Relaxed structures from a DFT study of AlMe3 adsorbed on bare Si(100), with buckled dimers (p(2×2))

They can include metastable forms and reference structures, such as a clean host or a free molecule. Learned potentials proposed many of the starting structures, and made any amorphous part.

A slab (AlC3H25Si56), relaxed in r2SCAN+rVV10 with the first 32 atoms held:
85
Lattice="10.8715 0 0 0 10.8715 0 0 0 30" pbc="T T F"
H 0.814 0.797 5.007
H 6.227 0.815 5
H 1.92 1.904 5.007
H 7.338 1.927 5
H 3.515 3.532 5.007
H 8.969 3.509 5
H 4.622 4.638 5.007
H 10.08 4.62 5
H 6.25 6.233 5.007
H 0.791 6.251 5
H 7.356 7.339 5.007
H 1.903 7.362 5
H 3.533 8.945 5
H 8.951 8.968 5.007
H 4.644 10.056 5
H 10.057 10.074 5.007
Si 0 0 5.929
Si 5.436 0 5.929
Si 2.718 2.718 5.929
Si 8.154 2.718 5.929
Si 0 5.436 5.929
Si 5.436 5.436 5.929
Si 2.718 8.154 5.929
Si 8.154 8.154 5.929
Si 4.077 1.359 7.287
Si 9.513 1.359 7.287
Si 1.359 4.077 7.287
Si 6.795 4.077 7.287
Si 4.077 6.795 7.287
Si 9.513 6.795 7.287
Si 1.359 9.513 7.287
Si 6.795 9.513 7.287
Si 8.142 0.006 8.648
Si 5.479 2.681 8.645
Si 10.827 2.763 8.638
Si 2.712 5.448 8.648
Si 8.174 5.416 8.636
Si 0.037 8.111 8.645
Si 5.388 8.202 8.636
Si 2.721 10.869 8.649
Si 1.327 1.391 9.912
Si 4.09 4.05 9.92
Si 6.78 6.809 9.873
Si 9.539 9.499 9.921
Si 6.818 1.345 10.092
Si 9.498 4.092 10.098
Si 1.373 6.772 10.092
Si 4.055 9.535 10.092
Si 0.001 0.001 11.247
Si 2.717 2.716 11.246
Si 5.454 5.45 11.213
Si 8.138 8.135 11.214
Si 5.41 0.037 11.489
Si 8.179 2.699 11.506
Si 0.019 5.411 11.506
Si 2.682 8.18 11.488
Si 3.993 1.473 12.748
Si 6.652 4.048 12.743
Si 4.155 6.765 12.694
Si 9.542 6.937 12.744
Si 6.824 9.436 12.697
Si 1.246 9.597 12.747
Si 9.696 1.381 12.802
Si 1.338 3.894 12.802
Si 3.397 4.699 13.478
Si 7.558 6.032 13.519
Si 8.892 10.193 13.479
Si 2.218 0.5 13.965
Si 5.899 7.69 13.998
Si 4.979 3.135 14.158
Si 10.455 8.611 14.158
Si 0.492 2.226 14.284
H 3.689 9.908 15.217
C 2.945 10.643 15.567
H 3.457 0.518 16.176
H 2.199 10.122 16.169
Al 5.21 8.334 16.29
H 2.918 7.219 16.37
H 6.374 10.598 16.453
C 3.771 7.272 17.055
C 6.258 9.743 17.127
H 4.095 6.24 17.225
H 7.269 9.392 17.358
H 3.409 7.669 18.007
H 5.813 10.108 18.056

A slab (AlC3H25Si56), relaxed in r2SCAN+rVV10 with the first 32 atoms held:
85
Lattice="10.8715 0 0 0 10.8715 0 0 0 30" pbc="T T F"
H 0.814 0.797 5.007
H 6.227 0.815 5
H 1.92 1.904 5.007
H 7.338 1.927 5
H 3.515 3.532 5.007
H 8.969 3.509 5
H 4.622 4.638 5.007
H 10.08 4.62 5
H 6.25 6.233 5.007
H 0.791 6.251 5
H 7.356 7.339 5.007
H 1.903 7.362 5
H 3.533 8.945 5
H 8.951 8.968 5.007
H 4.644 10.056 5
H 10.057 10.074 5.007
Si 0 0 5.929
Si 5.436 0 5.929
Si 2.718 2.718 5.929
Si 8.154 2.718 5.929
Si 0 5.436 5.929
Si 5.436 5.436 5.929
Si 2.718 8.154 5.929
Si 8.154 8.154 5.929
Si 4.077 1.359 7.287
Si 9.513 1.359 7.287
Si 1.359 4.077 7.287
Si 6.795 4.077 7.287
Si 4.077 6.795 7.287
Si 9.513 6.795 7.287
Si 1.359 9.513 7.287
Si 6.795 9.513 7.287
Si 8.143 0.012 8.646
Si 5.478 2.679 8.646
Si 10.825 2.765 8.641
Si 2.707 5.446 8.646
Si 8.17 5.42 8.643
Si 0.041 8.11 8.645
Si 5.393 8.197 8.637
Si 2.726 10.863 8.644
Si 1.335 1.385 9.9
Si 4.101 4.066 9.913
Si 6.777 6.814 9.891
Si 9.53 9.493 9.91
Si 6.82 1.347 10.098
Si 9.496 4.092 10.106
Si 1.371 6.767 10.097
Si 4.058 9.529 10.09
Si 0.001 0.004 11.229
Si 2.718 2.719 11.227
Si 5.468 5.423 11.223
Si 8.183 8.115 11.216
Si 5.434 0.001 11.49
Si 8.149 2.722 11.52
Si 10.87 5.435 11.518
Si 2.71 8.156 11.491
Si 4.074 1.503 12.749
Si 4.183 6.748 12.72
Si 6.829 9.373 12.71
Si 9.664 1.358 12.769
Si 1.347 3.909 12.77
Si 6.685 4.139 12.76
Si 9.461 6.905 12.759
Si 1.212 9.514 12.751
Si 2.025 0.691 13.51
Si 3.419 4.683 13.49
Si 8.888 10.153 13.486
Si 7.709 5.891 13.979
Si 5.972 7.567 14.02
Si 0.441 2.262 14.238
Si 5.025 3.152 14.172
Si 10.437 8.565 14.175
H 3.134 9.619 15.418
H 8.992 4.629 15.683
C 8.213 5.394 15.726
H 4.069 0.223 15.76
Al 5.621 9.089 15.88
C 3.923 10.045 16.044
H 7.361 4.986 16.273
H 8.606 6.253 16.273
H 8.087 9.091 16.68
C 7.13 9.456 17.06
H 3.564 10.051 17.078
H 7.231 10.526 17.264
H 6.961 8.969 18.027

A slab (AlC3H25Si56), relaxed in r2SCAN+rVV10 with the first 32 atoms held:
85
Lattice="10.8715 0 0 0 10.8715 0 0 0 30" pbc="T T F"
H 0.814 0.797 5.007
H 6.227 0.815 5
H 1.92 1.904 5.007
H 7.338 1.927 5
H 3.515 3.532 5.007
H 8.969 3.509 5
H 4.622 4.638 5.007
H 10.08 4.62 5
H 6.25 6.233 5.007
H 0.791 6.251 5
H 7.356 7.339 5.007
H 1.903 7.362 5
H 3.533 8.945 5
H 8.951 8.968 5.007
H 4.644 10.056 5
H 10.057 10.074 5.007
Si 0 0 5.929
Si 5.436 0 5.929
Si 2.718 2.718 5.929
Si 8.154 2.718 5.929
Si 0 5.436 5.929
Si 5.436 5.436 5.929
Si 2.718 8.154 5.929
Si 8.154 8.154 5.929
Si 4.077 1.359 7.287
Si 9.513 1.359 7.287
Si 1.359 4.077 7.287
Si 6.795 4.077 7.287
Si 4.077 6.795 7.287
Si 9.513 6.795 7.287
Si 1.359 9.513 7.287
Si 6.795 9.513 7.287
Si 5.477 2.693 8.641
Si 10.834 2.757 8.63
Si 8.164 5.415 8.647
Si 2.691 5.464 8.64
Si 2.74 10.835 8.635
Si 8.153 0.017 8.652
Si 0.027 8.137 8.655
Si 5.412 8.159 8.651
Si 1.337 1.349 9.868
Si 4.097 4.09 9.895
Si 6.77 6.762 9.947
Si 9.52 9.507 9.959
Si 6.825 1.365 10.084
Si 9.513 4.095 10.084
Si 1.359 6.799 10.095
Si 4.068 9.495 10.083
Si 2.702 2.719 11.13
Si 8.161 8.11 11.244
Si 0.002 0.05 11.283
Si 5.378 5.429 11.318
Si 5.48 10.833 11.435
Si 8.166 2.738 11.502
Si 10.852 5.461 11.493
Si 2.731 8.139 11.518
Si 4.064 1.418 12.63
Si 1.459 3.993 12.607
Si 6.826 9.373 12.729
Si 9.646 1.414 12.819
Si 6.858 4.241 12.8
Si 4.123 6.721 12.832
Si 9.405 6.862 12.776
Si 1.251 9.522 12.772
Si 2.049 0.698 13.5
Si 4.809 3.437 13.485
Si 8.862 10.202 13.495
Si 3.094 4.944 14.038
Si 5.968 7.595 14.041
Si 0.53 2.386 14.094
Si 10.394 8.599 14.072
Si 7.722 5.933 14.16
H 10.613 5.772 15.647
H 4.72 9.002 15.679
C 5.463 8.204 15.752
Al 1.585 3.974 15.927
H 5.03 7.383 16.327
H 6.33 8.582 16.297
C 0.263 5.303 16.486
H 3.306 2.171 16.605
C 2.645 2.857 17.143
H 10.371 4.849 17.125
H 0.744 6.103 17.057
H 1.998 2.253 17.786
H 3.275 3.474 17.791

A slab (AlC3H25Si56), relaxed in r2SCAN+rVV10 with the first 32 atoms held:
85
Lattice="10.8715 0 0 0 10.8715 0 0 0 30" pbc="T T F"
H 0.814 0.797 5.007
H 6.227 0.815 5
H 1.92 1.904 5.007
H 7.338 1.927 5
H 3.515 3.532 5.007
H 8.969 3.509 5
H 4.622 4.638 5.007
H 10.08 4.62 5
H 6.25 6.233 5.007
H 0.791 6.251 5
H 7.356 7.339 5.007
H 1.903 7.362 5
H 3.533 8.945 5
H 8.951 8.968 5.007
H 4.644 10.056 5
H 10.057 10.074 5.007
Si 0 0 5.929
Si 5.436 0 5.929
Si 2.718 2.718 5.929
Si 8.154 2.718 5.929
Si 0 5.436 5.929
Si 5.436 5.436 5.929
Si 2.718 8.154 5.929
Si 8.154 8.154 5.929
Si 4.077 1.359 7.287
Si 9.513 1.359 7.287
Si 1.359 4.077 7.287
Si 6.795 4.077 7.287
Si 4.077 6.795 7.287
Si 9.513 6.795 7.287
Si 1.359 9.513 7.287
Si 6.795 9.513 7.287
Si 8.148 0.013 8.647
Si 5.472 2.676 8.646
Si 10.824 2.767 8.636
Si 2.707 5.441 8.649
Si 8.157 5.434 8.649
Si 0.044 8.115 8.644
Si 5.392 8.198 8.638
Si 2.739 10.852 8.636
Si 1.345 1.374 9.873
Si 4.103 4.063 9.925
Si 6.763 6.825 9.912
Si 9.525 9.484 9.917
Si 6.809 1.337 10.091
Si 9.492 4.1 10.092
Si 1.383 6.78 10.093
Si 4.063 9.528 10.098
Si 0.019 0.011 11.207
Si 2.7 2.7 11.219
Si 5.439 5.435 11.249
Si 8.153 8.152 11.246
Si 8.118 2.744 11.487
Si 10.846 5.473 11.491
Si 2.744 8.134 11.505
Si 5.456 10.847 11.505
Si 9.595 1.329 12.686
Si 4.109 1.502 12.746
Si 1.389 4.004 12.704
Si 9.429 6.912 12.748
Si 1.217 9.484 12.74
Si 6.687 4.162 12.751
Si 4.263 6.818 12.803
Si 6.775 9.332 12.801
Si 2.124 0.595 13.517
Si 3.459 4.759 13.481
Si 8.836 10.138 13.475
Si 0.465 2.252 13.996
Si 7.657 5.939 13.969
Si 5.022 3.176 14.158
Si 10.417 8.574 14.159
Si 5.93 7.665 14.283
H 9.177 4.541 15.249
C 8.383 5.229 15.579
H 8.193 1.775 16.105
H 7.646 4.669 16.158
H 8.839 5.995 16.208
Al 10.537 2.766 16.284
H 0.939 4.933 16.742
C 9.005 1.699 16.836
H 9.271 0.638 16.894
C 0.677 4.052 17.334
H 1.622 3.616 17.675
H 8.605 1.995 17.808
H 0.132 4.391 18.218
